Relaxed crystal structures

La2PtGeI2 (P3m1), relaxed in r2SCAN+D4:
{"group": "P3m1", "cell": {"a": 4.433, "c": 11.523}, "sites": [["La", "1a", 0, 0, 0.175], ["La", "1a", 0, 0, 0.8476], ["Pt", "1b", "1/3", "2/3", 1.0005], ["Ge", "1c", "2/3", "1/3", 0.0216], ["I", "1b", "1/3", "2/3", 0.3577], ["I", "1c", "2/3", "1/3", 0.6591]]}

LaGaGeI (R-3m), relaxed in r2SCAN+D4:
{"group": "R-3m", "cell": {"a": 4.256, "c": 45.994}, "sites": [["Ga", "6c", 0, 0, 0.0265], ["Ge", "6c", 0, 0, 0.2891], ["La", "6c", 0, 0, 0.4146], ["I", "6c", 0, 0, 0.1285]]}

LaZnGeI (P-3m1), relaxed in r2SCAN+D4:
{"group": "P-3m1", "cell": {"a": 4.34, "c": 14.377}, "sites": [["Zn", "2d", "2/3", "1/3", 0.0679], ["Ge", "2d", "1/3", "2/3", 0.1135], ["La", "2c", 0, 0, 0.229], ["I", "2d", "2/3", "1/3", 0.3783]]}

LaGaGeI (P-3m1), relaxed in r2SCAN+D4:
{"group": "P-3m1", "cell": {"a": 4.183, "c": 15.728}, "sites": [["Ga", "2c", 0, 0, 0.0776], ["Ge", "2d", "1/3", "2/3", 0.1288], ["La", "2d", "2/3", "1/3", 0.2429], ["I", "2d", "1/3", "2/3", 0.3864]]}
